Relaxed structures: AgAl with Cu on 1 of 10 Ag sites

The cell and atoms relaxed within their starting symmetry. The learned potential PET-MAD chose the sites of any additives.

The crystal (Ag9Al10Cu), relaxed in r2SCAN:
20
Lattice="5.0348 0.0105 0.0012 2.5329 7.2884 0.0035 1.6864 2.9205 8.8608" pbc="T T T"
Al 0.832 1.465 1.11
Al 3.35 2.913 1.11
Al 5.866 4.417 1.145
Al 3.413 5.835 1.144
Al 5.876 7.255 1.147
Cu 5.045 5.835 3.185
Ag 2.52 1.42 3.255
Ag 5.038 2.961 3.256
Ag 2.52 4.4 3.253
Ag 7.566 7.272 3.258
Ag 1.7 2.915 5.614
Ag 4.214 4.411 5.57
Ag 6.696 5.844 5.578
Ag 4.222 7.272 5.573
Ag 6.75 8.765 5.621
Al 3.375 2.936 7.766
Al 5.876 4.38 7.766
Al 3.36 5.847 7.759
Al 5.89 7.296 7.766
Al 8.433 8.753 7.78
